Relaxed crystal structures

Sc3Mn2Ga6 (Pnma), relaxed in r2SCAN:
{"group": "Pnma", "cell": {"a": 8.059, "b": 8.511, "c": 10.767}, "sites": [["Sc", "4c", 0.0494, 0.25, 0.0677], ["Sc", "8d", 0.0621, 0.5567, 0.6419], ["Mn", "4c", 0.1411, 0.25, 0.7668], ["Mn", "4c", 0.189, 0.25, 0.5165], ["Ga", "4c", 0.2246, 0.25, 0.284], ["Ga", "4c", 0.4003, 0.25, 0.9197], ["Ga", "8d", 0.114, 0.5827, 0.1502], ["Ga", "8d", 0.2043, 0.005, 0.9147]]}

MnGa (R-3m), relaxed in r2SCAN:
{"group": "R-3m", "cell": {"a": 12.684, "c": 8.157}, "sites": [["Mn", "3a", 0, 0, 0], ["Mn", "18h", 0.074, 0.926, 0.2503], ["Mn", "18h", 0.1217, 0.8783, 0.5634], ["Ga", "3b", 0, 0, 0.5], ["Ga", "18f", 0.3743, 0, 0], ["Ga", "18h", 0.1157, 0.8843, 0.922]]}

Li3MnGa4 (I4/mmm), relaxed in r2SCAN:
{"group": "I4/mmm", "cell": {"a": 4.362, "c": 12.202}, "sites": [["Li", "2a", 0, 0, 0], ["Li", "4e", 0, 0, 0.2552], ["Mn", "2b", 0, 0, 0.5], ["Ga", "8g", 0, 0.5, 0.1256]]}
